Relaxed structures from a DFT study of Sc on Co's site at the basal ⟨a⟩ edge dislocation in Co (P63/mmc)

They can include metastable forms and reference structures, such as a clean host or a free molecule. Learned potentials proposed many of the starting structures, and made any amorphous part.

The defect in the dipole's cell (Co743Sc, net moment 1231.2 μB), relaxed in RPBE with the first 502 atoms held:
744
Lattice="39.1538 0 0 0.0682 24.4975 2.1788 0 0 8.7151" pbc="T T T"
Co 9.427 5.296 0.511
Co 12.111 5.293 0.528
Co 6.728 5.303 0.561
Co 14.832 5.261 0.603
Co 19.924 0.987 0.742
Co 17.309 1.12 0.718
Co 14.694 1.227 0.691
Co 6.795 1.272 0.68
Co 9.428 1.291 0.673
Co 12.07 1.279 0.676
Co 25.227 4.828 0.71
Co 22.678 4.904 0.705
Co 20.113 5.01 0.694
Co 17.511 5.135 0.667
Co 25.126 0.775 0.777
Co 22.529 0.862 0.76
Co 5.88 9.446 0.857
Co 10.704 9.447 0.927
Co 8.297 9.457 0.914
Co 13.114 9.45 0.887
Co 8.098 3.301 1.234
Co 10.758 3.294 1.22
Co 16.056 3.208 1.316
Co 13.414 3.287 1.257
Co 24.245 15.09 1.342
Co 23.881 2.838 1.432
Co 21.295 2.939 1.408
Co 18.688 3.068 1.37
Co 24.046 6.899 1.417
Co 21.556 6.989 1.432
Co 24.162 10.996 1.392
Co 21.711 11.099 1.433
Co 21.816 15.221 1.413
Co 19.091 7.109 1.463
Co 16.668 7.256 1.538
Co 19.27 11.233 1.478
Co 16.831 11.371 1.524
Co 19.377 15.364 1.459
Co 2.073 15.455 1.482
Co 4.541 15.55 1.504
Co 16.923 15.485 1.489
Co 7.018 15.61 1.521
Co 9.498 15.634 1.53
Co 11.977 15.621 1.527
Co 14.454 15.571 1.511
Co 7.053 11.51 1.598
Co 9.497 11.519 1.625
Co 11.937 11.513 1.614
Co 14.385 11.471 1.573
Co 7.105 7.394 1.748
Co 14.284 7.38 1.679
Co 9.499 7.357 1.81
Co 11.901 7.366 1.789
Co 29.078 17.145 2.542
Co 26.68 17.123 2.584
Co 31.478 17.118 2.581
Co 8.084 5.301 2.708
Co 10.768 5.293 2.689
Co 13.466 5.29 2.739
Co 26.629 12.991 2.748
Co 24.3 17.139 2.715
Co 33.857 17.119 2.71
Co 16.184 5.202 2.819
Co 24.104 8.946 2.848
Co 24.179 13.047 2.793
Co 21.736 13.16 2.842
Co 21.909 17.282 2.842
Co 36.248 17.255 2.838
Co 23.828 0.813 2.948
Co 21.228 0.921 2.93
Co 18.617 1.054 2.909
Co 5.487 1.244 2.867
Co 16.001 1.18 2.883
Co 8.109 1.286 2.854
Co 10.75 1.288 2.852
Co 13.384 1.26 2.861
Co 23.953 4.862 2.887
Co 21.398 4.954 2.88
Co 18.818 5.07 2.862
Co 21.639 9.041 2.872
Co 19.189 9.169 2.905
Co 19.297 13.301 2.887
Co 16.854 13.429 2.932
Co 19.474 17.422 2.902
Co 38.682 17.392 2.898
Co 2 17.507 2.923
Co 17 17.535 2.927
Co 4.494 17.596 2.936
Co 14.507 17.618 2.94
Co 6.996 17.656 2.944
Co 9.501 17.681 2.947
Co 12.005 17.668 2.946
Co 1.774 21.559 2.94
Co 17.234 21.588 2.938
Co 4.356 21.657 2.92
Co 6.929 21.723 2.91
Co 12.077 21.736 2.91
Co 14.652 21.68 2.919
Co 9.502 21.751 2.907
Co 26.424 0.747 2.964
Co 16.754 9.315 2.956
Co 14.325 9.43 3.032
Co 4.591 13.5 2.958
Co 14.402 13.522 2.971
Co 7.047 13.562 2.987
Co 9.499 13.581 2.998
Co 11.949 13.57 2.994
Co 22.46 21.324 3.022
Co 35.703 21.3 3.024
Co 38.328 21.434 2.974
Co 19.834 21.465 2.972
Co 9.501 9.449 3.107
Co 7.091 9.462 3.068
Co 11.908 9.45 3.091
Co 25.101 21.222 3.082
Co 27.752 21.205 3.129
Co 30.413 21.201 3.13
Co 33.064 21.208 3.083
Co 6.774 3.299 3.437
Co 9.428 3.297 3.399
Co 12.088 3.293 3.412
Co 27.871 15.05 3.433
Co 17.375 3.14 3.523
Co 14.736 3.26 3.465
Co 25.459 15.054 3.483
Co 25.169 2.801 3.617
Co 22.59 2.884 3.6
Co 19.995 3.001 3.57
Co 22.799 6.94 3.602
Co 20.319 7.046 3.622
Co 22.936 11.042 3.591
Co 25.389 10.961 3.555
Co 20.49 11.164 3.634
Co 23.031 15.149 3.56
Co 20.598 15.294 3.617
Co 3.142 19.59 3.646
Co 15.861 19.616 3.647
Co 5.689 19.667 3.643
Co 8.231 19.712 3.642
Co 10.772 19.718 3.642
Co 13.314 19.685 3.644
Co 21.213 23.411 3.63
Co 18.601 23.545 3.607
Co 3.012 23.633 3.595
Co 5.606 23.722 3.579
Co 13.402 23.739 3.573
Co 15.998 23.662 3.589
Co 8.2 23.768 3.565
Co 10.802 23.773 3.561
Co 17.873 7.18 3.671
Co 18.051 11.304 3.68
Co 15.61 11.429 3.727
Co 18.152 15.428 3.654
Co 3.305 15.506 3.672
Co 15.69 15.533 3.68
Co 5.779 15.585 3.692
Co 8.258 15.627 3.706
Co 10.738 15.632 3.709
Co 13.216 15.601 3.699
Co 34.491 19.244 3.732
Co 23.664 19.266 3.73
Co 21.01 19.397 3.677
Co 37.147 19.369 3.677
Co 0.583 19.487 3.654
Co 18.421 19.517 3.656
Co 26.449 23.228 3.676
Co 29.087 23.209 3.681
Co 23.829 23.294 3.657
Co 15.473 7.331 3.782
Co 5.828 11.487 3.755
Co 8.277 11.519 3.794
Co 10.717 11.517 3.803
Co 13.16 11.499 3.775
Co 26.388 19.205 3.81
Co 29.078 19.205 3.846
Co 31.767 19.197 3.812
Co 13.095 7.382 3.925
Co 8.299 7.373 3.97
Co 10.701 7.354 3.988
Co 27.876 17.14 4.731
Co 30.28 17.137 4.73
Co 25.489 17.111 4.819
Co 32.668 17.101 4.815
Co 6.728 5.302 4.919
Co 9.427 5.296 4.868
Co 12.111 5.294 4.886
Co 25.404 13.011 4.948
Co 14.694 1.227 5.049
Co 6.795 1.272 5.037
Co 9.428 1.291 5.031
Co 12.07 1.279 5.034
Co 17.511 5.135 5.024
Co 14.831 5.261 4.96
Co 25.342 8.911 5.017
Co 22.87 8.989 5.038
Co 22.956 13.097 4.997
Co 20.517 13.23 5.044
Co 23.109 17.205 4.966
Co 35.048 17.182 4.961
Co 25.126 0.775 5.135
Co 22.529 0.862 5.118
Co 19.924 0.987 5.099
Co 17.309 1.12 5.075
Co 25.227 4.828 5.067
Co 22.678 4.904 5.063
Co 20.113 5.01 5.052
Co 20.412 9.102 5.065
Co 17.97 9.241 5.106
Co 18.077 13.368 5.088
Co 15.628 13.481 5.131
Co 37.459 17.326 5.054
Co 20.697 17.355 5.057
Co 0.76 17.452 5.092
Co 18.241 17.482 5.096
Co 3.245 17.555 5.109
Co 5.744 17.63 5.119
Co 13.257 17.647 5.123
Co 15.755 17.58 5.113
Co 8.248 17.673 5.125
Co 10.753 17.679 5.126
Co 0.477 21.499 5.134
Co 18.531 21.53 5.132
Co 3.067 21.612 5.108
Co 15.941 21.639 5.106
Co 5.642 21.695 5.093
Co 8.215 21.742 5.087
Co 10.789 21.749 5.087
Co 13.364 21.713 5.092
Co 5.88 9.446 5.214
Co 15.539 9.382 5.171
Co 13.114 9.45 5.245
Co 5.819 13.536 5.153
Co 8.274 13.576 5.174
Co 10.724 13.579 5.176
Co 13.175 13.552 5.164
Co 34.384 21.243 5.232
Co 23.78 21.263 5.231
Co 21.144 21.395 5.174
Co 37.018 21.367 5.176
Co 10.704 9.447 5.285
Co 8.297 9.457 5.272
Co 26.425 21.207 5.288
Co 29.083 21.204 5.315
Co 31.741 21.198 5.289
Co 8.099 3.301 5.591
Co 10.759 3.294 5.577
Co 13.414 3.287 5.615
Co 26.667 15.046 5.632
Co 29.075 15.052 5.604
Co 18.688 3.068 5.727
Co 16.056 3.208 5.674
Co 24.162 10.996 5.749
Co 24.245 15.089 5.7
Co 6.902 23.75 5.75
Co 9.5 23.775 5.739
Co 12.103 23.761 5.744
Co 23.881 2.838 5.789
Co 21.295 2.939 5.766
Co 24.046 6.899 5.774
Co 21.556 6.989 5.789
Co 19.091 7.109 5.82
Co 21.711 11.099 5.791
Co 19.27 11.233 5.835
Co 21.816 15.221 5.771
Co 19.377 15.364 5.816
Co 2.073 15.455 5.839
Co 16.923 15.485 5.847
Co 38.447 19.429 5.842
Co 1.865 19.542 5.828
Co 19.71 19.459 5.843
Co 4.416 19.633 5.823
Co 17.138 19.57 5.829
Co 6.96 19.694 5.821
Co 9.501 19.72 5.82
Co 12.043 19.706 5.822
Co 14.587 19.655 5.824
Co 22.522 23.348 5.822
Co 25.137 23.254 5.847
Co 19.906 23.478 5.797
Co 17.298 23.608 5.777
Co 4.309 23.683 5.766
Co 14.7 23.706 5.76
Co 16.668 7.256 5.895
Co 16.831 11.371 5.882
Co 14.385 11.471 5.93
Co 4.541 15.55 5.861
Co 7.018 15.61 5.879
Co 9.498 15.634 5.888
Co 11.977 15.621 5.884
Co 14.454 15.571 5.869
Co 22.325 19.331 5.877
Co 35.831 19.305 5.878
Co 27.766 23.214 5.859
Co 14.284 7.38 6.036
Co 7.053 11.51 5.956
Co 9.497 11.519 5.982
Co 11.937 11.513 5.972
Co 25.026 19.218 5.951
Co 27.737 19.205 6.015
Co 30.42 19.202 6.016
Co 33.129 19.204 5.953
Co 7.105 7.393 6.106
Co 11.901 7.366 6.147
Co 9.498 7.357 6.167
Co 26.68 17.123 6.941
Co 29.078 17.146 6.9
Co 31.477 17.117 6.939
Co 10.768 5.293 7.047
Co 8.084 5.301 7.065
Co 13.467 5.29 7.097
Co 26.629 12.991 7.106
Co 24.3 17.137 7.073
Co 33.857 17.12 7.067
Co 5.487 1.244 7.225
Co 16.001 1.18 7.24
Co 8.109 1.286 7.211
Co 10.75 1.288 7.21
Co 13.385 1.26 7.218
Co 23.953 4.862 7.244
Co 21.398 4.954 7.237
Co 18.818 5.07 7.22
Co 16.184 5.202 7.176
Co 24.104 8.946 7.205
Co 21.639 9.041 7.229
Co 24.179 13.047 7.151
Co 21.736 13.16 7.199
Co 19.297 13.3 7.245
Co 21.909 17.282 7.2
Co 36.248 17.255 7.195
Co 26.424 0.747 7.322
Co 23.828 0.813 7.305
Co 21.228 0.921 7.288
Co 18.617 1.054 7.266
Co 19.189 9.169 7.262
Co 16.754 9.314 7.314
Co 16.854 13.429 7.289
Co 4.591 13.5 7.315
Co 14.402 13.522 7.328
Co 7.047 13.562 7.345
Co 19.474 17.422 7.259
Co 38.682 17.392 7.256
Co 2 17.507 7.28
Co 17.001 17.535 7.285
Co 4.494 17.596 7.293
Co 14.507 17.618 7.297
Co 6.996 17.656 7.302
Co 9.501 17.681 7.305
Co 12.005 17.668 7.304
Co 38.328 21.434 7.332
Co 19.834 21.465 7.33
Co 1.774 21.558 7.298
Co 17.234 21.588 7.296
Co 4.356 21.658 7.278
Co 6.929 21.723 7.268
Co 12.077 21.736 7.267
Co 14.652 21.68 7.276
Co 9.502 21.751 7.265
Co 14.325 9.43 7.389
Co 7.091 9.461 7.426
Co 11.908 9.45 7.449
Co 9.499 13.581 7.356
Co 11.949 13.57 7.351
Co 25.101 21.222 7.439
Co 33.064 21.208 7.441
Co 22.461 21.324 7.38
Co 35.703 21.3 7.382
Co 9.501 9.449 7.464
Co 27.753 21.205 7.486
Co 30.413 21.201 7.487
Co 6.773 3.299 7.794
Co 9.428 3.296 7.756
Co 12.088 3.293 7.769
Co 14.736 3.26 7.823
Co 25.459 15.055 7.841
Co 27.871 15.051 7.79
Co 19.995 3.001 7.927
Co 17.375 3.14 7.881
Co 22.936 11.042 7.948
Co 25.389 10.961 7.912
Co 23.031 15.149 7.917
Co 5.605 23.722 7.937
Co 13.402 23.739 7.93
Co 15.998 23.662 7.947
Co 8.2 23.768 7.922
Co 10.802 23.773 7.919
Co 25.169 2.801 7.975
Co 22.59 2.884 7.958
Co 22.799 6.94 7.959
Co 20.319 7.046 7.98
Co 17.873 7.18 8.028
Co 20.49 11.164 7.992
Co 18.051 11.304 8.037
Co 20.598 15.294 7.975
Co 18.152 15.428 8.011
Co 3.305 15.506 8.03
Co 15.69 15.532 8.037
Co 5.779 15.585 8.049
Co 21.01 19.397 8.035
Co 37.147 19.368 8.035
Co 0.583 19.487 8.012
Co 18.421 19.517 8.013
Co 3.142 19.59 8.003
Co 15.861 19.616 8.005
Co 5.689 19.667 8
Co 8.231 19.712 7.999
Co 10.772 19.718 8
Co 13.314 19.685 8.001
Co 26.449 23.228 8.033
Co 29.087 23.209 8.039
Co 23.829 23.294 8.014
Co 21.214 23.411 7.987
Co 18.601 23.545 7.965
Co 3.012 23.633 7.953
Co 15.473 7.33 8.139
Co 15.61 11.429 8.085
Co 5.828 11.487 8.112
Co 13.16 11.5 8.132
Co 8.258 15.627 8.063
Co 10.738 15.632 8.067
Co 13.216 15.601 8.056
Co 34.491 19.245 8.09
Co 23.664 19.265 8.088
Co 8.276 11.519 8.152
Co 10.717 11.517 8.16
Co 26.389 19.205 8.168
Co 29.079 19.205 8.204
Co 31.768 19.196 8.169
Co 8.298 7.372 8.327
Co 10.701 7.354 8.346
Co 13.095 7.382 8.282
Co 27.876 17.14 9.089
Co 30.281 17.137 9.088
Co 25.489 17.112 9.176
Co 32.668 17.101 9.172
Co 25.404 13.012 9.306
Co 23.109 17.205 9.323
Co 35.048 17.182 9.318
Co 25.342 8.911 9.374
Co 22.87 8.989 9.395
Co 20.412 9.102 9.423
Co 22.956 13.097 9.354
Co 20.517 13.23 9.401
Co 18.077 13.368 9.446
Co 37.459 17.326 9.411
Co 20.697 17.355 9.415
Co 0.76 17.452 9.449
Co 5.642 21.695 9.45
Co 8.215 21.742 9.444
Co 10.789 21.749 9.444
Co 13.364 21.713 9.449
Co 17.97 9.241 9.464
Co 15.539 9.382 9.529
Co 5.819 13.536 9.511
Co 15.628 13.481 9.489
Co 8.274 13.576 9.531
Co 10.724 13.579 9.534
Co 13.175 13.551 9.521
Co 18.241 17.482 9.453
Co 3.245 17.555 9.466
Co 5.744 17.63 9.477
Co 13.257 17.647 9.48
Co 15.755 17.58 9.471
Co 8.248 17.673 9.482
Co 10.753 17.679 9.484
Co 21.144 21.395 9.532
Co 37.018 21.367 9.533
Co 0.477 21.499 9.492
Co 18.531 21.53 9.49
Co 3.066 21.612 9.465
Co 15.941 21.639 9.463
Co 26.425 21.207 9.645
Co 31.741 21.198 9.647
Co 34.384 21.243 9.589
Co 23.78 21.263 9.588
Co 29.083 21.204 9.672
Co 26.667 15.047 9.99
Co 29.075 15.052 9.961
Co 17.298 23.608 10.134
Co 4.309 23.683 10.124
Co 6.902 23.75 10.108
Co 14.7 23.706 10.117
Co 9.5 23.776 10.097
Co 12.103 23.761 10.102
Co 22.325 19.33 10.234
Co 35.831 19.305 10.236
Co 38.447 19.429 10.2
Co 1.865 19.542 10.185
Co 19.71 19.459 10.2
Co 4.416 19.632 10.18
Co 17.138 19.57 10.187
Co 6.96 19.694 10.178
Co 9.501 19.72 10.178
Co 12.043 19.706 10.179
Co 14.587 19.655 10.181
Co 27.766 23.214 10.216
Co 22.522 23.348 10.18
Co 25.137 23.254 10.204
Co 19.906 23.478 10.154
Co 25.026 19.219 10.308
Co 33.129 19.204 10.31
Co 27.738 19.205 10.373
Co 30.42 19.201 10.373
Co 4.014 5.224 0.643
Co 1.57 1.084 0.727
Co 4.182 1.201 0.701
Co 27.766 4.785 0.711
Co 30.31 4.778 0.712
Co 32.876 4.839 0.706
Co 37.927 5 0.702
Co 1.378 5.096 0.688
Co 27.723 0.73 0.792
Co 30.325 0.725 0.794
Co 32.919 0.746 0.786
Co 35.515 0.834 0.771
Co 38.119 0.941 0.751
Co 35.401 4.792 0.782
Co 2.819 3.165 1.348
Co 5.454 3.277 1.288
Co 29.027 2.747 1.448
Co 26.455 2.772 1.444
Co 31.601 2.767 1.447
Co 36.772 2.891 1.436
Co 0.2 3.033 1.394
Co 26.541 6.841 1.409
Co 29.037 6.818 1.406
Co 31.531 6.833 1.414
Co 39.057 7.076 1.449
Co 26.614 10.938 1.364
Co 29.063 10.919 1.356
Co 31.514 10.926 1.362
Co 33.959 11.005 1.4
Co 36.438 11.096 1.437
Co 36.336 15.199 1.409
Co 34.162 2.8 1.452
Co 34.018 6.883 1.51
Co 36.591 6.968 1.515
Co 2.339 7.207 1.494
Co 38.876 11.197 1.464
Co 2.162 11.333 1.507
Co 38.776 15.336 1.453
Co 4.732 7.352 1.604
Co 4.603 11.449 1.552
Co 29.069 12.982 2.727
Co 31.51 12.986 2.744
Co 2.689 5.162 2.847
Co 5.367 5.28 2.781
Co 26.578 8.888 2.829
Co 29.056 8.865 2.82
Co 31.538 8.885 2.822
Co 33.963 13.04 2.798
Co 36.408 13.144 2.844
Co 36.813 0.888 2.945
Co 0.268 1.017 2.915
Co 2.878 1.146 2.892
Co 26.495 4.801 2.889
Co 29.035 4.778 2.889
Co 31.578 4.79 2.886
Co 34.12 4.838 2.926
Co 36.675 4.922 2.923
Co 0.086 5.036 2.872
Co 34.016 8.944 2.874
Co 36.491 9.03 2.895
Co 38.947 9.139 2.887
Co 2.237 9.27 2.931
Co 38.85 13.269 2.879
Co 2.14 13.397 2.918
Co 29.023 0.722 2.973
Co 31.622 0.735 2.966
Co 34.22 0.789 2.961
Co 4.667 9.404 2.995
Co 30.277 15.048 3.431
Co 4.136 3.23 3.497
Co 27.839 10.924 3.536
Co 30.287 10.922 3.535
Co 32.688 15.047 3.48
Co 30.313 2.749 3.627
Co 27.741 2.755 3.625
Co 32.882 2.777 3.626
Co 35.465 2.86 3.618
Co 38.06 2.959 3.592
Co 1.508 3.096 3.551
Co 27.788 6.824 3.585
Co 30.286 6.821 3.586
Co 25.292 6.866 3.59
Co 32.78 6.856 3.603
Co 35.309 6.923 3.62
Co 37.824 7.021 3.621
Co 1.125 7.139 3.642
Co 32.737 10.962 3.555
Co 35.201 11.029 3.59
Co 37.656 11.146 3.627
Co 35.119 15.134 3.554
Co 37.555 15.268 3.612
Co 0.846 15.397 3.647
Co 36.956 23.379 3.638
Co 0.414 23.506 3.615
Co 3.542 7.281 3.717
Co 0.943 11.267 3.664
Co 3.382 11.396 3.707
Co 31.722 23.213 3.679
Co 34.342 23.271 3.663
Co 5.921 7.397 3.859
Co 27.849 12.984 4.912
Co 30.287 12.982 4.909
Co 32.731 13.011 4.947
Co 1.388 5.096 5.042
Co 4.017 5.225 4.998
Co 27.815 8.873 5.001
Co 30.29 8.873 5
Co 32.761 8.914 5.015
Co 35.186 13.094 4.996
Co 37.632 13.21 5.04
Co 27.721 0.729 5.148
Co 30.321 0.723 5.149
Co 32.915 0.75 5.141
Co 35.517 0.825 5.129
Co 38.123 0.946 5.108
Co 1.574 1.083 5.082
Co 4.184 1.2 5.057
Co 27.763 4.784 5.067
Co 30.299 4.776 5.068
Co 32.829 4.806 5.072
Co 35.394 4.905 5.12
Co 37.974 4.975 5.064
Co 35.255 8.956 5.073
Co 37.733 9.087 5.058
Co 1.022 9.205 5.088
Co 3.455 9.341 5.138
Co 0.918 13.335 5.077
Co 3.365 13.453 5.117
Co 5.454 3.277 5.646
Co 31.48 15.044 5.63
Co 2.821 3.164 5.705
Co 33.995 6.887 5.717
Co 36.615 6.971 5.728
Co 26.614 10.938 5.722
Co 29.062 10.922 5.713
Co 31.511 10.94 5.723
Co 33.969 11.006 5.737
Co 33.903 15.078 5.695
Co 29.026 2.744 5.805
Co 26.454 2.772 5.801
Co 31.599 2.755 5.808
Co 34.174 2.796 5.785
Co 36.761 2.891 5.769
Co 0.204 3.024 5.755
Co 26.539 6.841 5.766
Co 29.033 6.818 5.761
Co 31.519 6.833 5.764
Co 39.066 7.077 5.804
Co 2.343 7.208 5.849
Co 36.428 11.099 5.776
Co 38.876 11.207 5.826
Co 36.336 15.199 5.766
Co 38.775 15.335 5.811
Co 35.649 23.317 5.828
Co 38.263 23.443 5.803
Co 1.715 23.572 5.783
Co 2.163 11.335 5.864
Co 4.604 11.449 5.909
Co 30.407 23.208 5.86
Co 33.034 23.236 5.85
Co 4.734 7.352 5.961
Co 5.367 5.28 7.14
Co 29.068 12.984 7.085
Co 31.507 12.992 7.102
Co 33.96 13.041 7.149
Co 2.879 1.144 7.249
Co 34.066 4.743 7.233
Co 26.493 4.801 7.246
Co 29.028 4.775 7.248
Co 31.556 4.782 7.249
Co 36.734 4.841 7.231
Co 0.108 5.032 7.236
Co 2.694 5.16 7.206
Co 26.576 8.888 7.187
Co 29.049 8.868 7.179
Co 31.521 8.889 7.186
Co 33.974 9.033 7.182
Co 36.525 9.118 7.209
Co 36.41 13.143 7.197
Co 38.852 13.274 7.237
Co 29.021 0.72 7.33
Co 31.618 0.728 7.323
Co 34.215 0.788 7.313
Co 36.819 0.887 7.296
Co 0.273 1.01 7.272
Co 38.962 9.144 7.253
Co 2.244 9.273 7.289
Co 2.141 13.399 7.275
Co 4.669 9.405 7.353
Co 30.276 15.05 7.79
Co 32.689 15.047 7.838
Co 1.513 3.091 7.911
Co 4.137 3.229 7.856
Co 27.782 6.824 7.943
Co 30.27 6.82 7.942
Co 25.29 6.865 7.948
Co 32.704 6.852 7.941
Co 27.837 10.925 7.894
Co 30.282 10.927 7.894
Co 32.728 10.974 7.918
Co 35.197 11.039 7.949
Co 35.119 15.132 7.913
Co 30.308 2.743 7.986
Co 27.739 2.753 7.983
Co 32.872 2.764 7.993
Co 35.467 2.856 7.971
Co 38.071 2.948 7.957
Sc 35.298 6.915 7.968
Co 37.89 7.019 7.967
Co 1.14 7.14 8
Co 37.661 11.156 7.991
Co 0.947 11.271 8.022
Co 37.554 15.268 7.97
Co 0.846 15.398 8.005
Co 31.722 23.213 8.036
Co 34.341 23.27 8.02
Co 36.958 23.378 7.995
Co 0.414 23.506 7.972
Co 3.548 7.28 8.076
Co 3.383 11.398 8.066
Co 5.922 7.398 8.217
Co 27.85 12.984 9.27
Co 30.29 12.98 9.269
Co 32.736 13.015 9.306
Co 27.819 8.872 9.36
Co 30.302 8.871 9.359
Co 32.805 8.878 9.363
Co 37.699 9.049 9.407
Co 1.013 9.203 9.445
Co 35.187 13.086 9.357
Co 37.63 13.214 9.399
Co 0.916 13.333 9.436
Co 35.255 9.072 9.452
Co 3.451 9.34 9.496
Co 3.364 13.453 9.475
Co 31.48 15.045 9.988
Co 33.903 15.076 10.054
Co 1.716 23.571 10.142
Co 30.406 23.206 10.219
Co 33.034 23.235 10.209
Co 35.649 23.32 10.187
Co 38.263 23.442 10.161
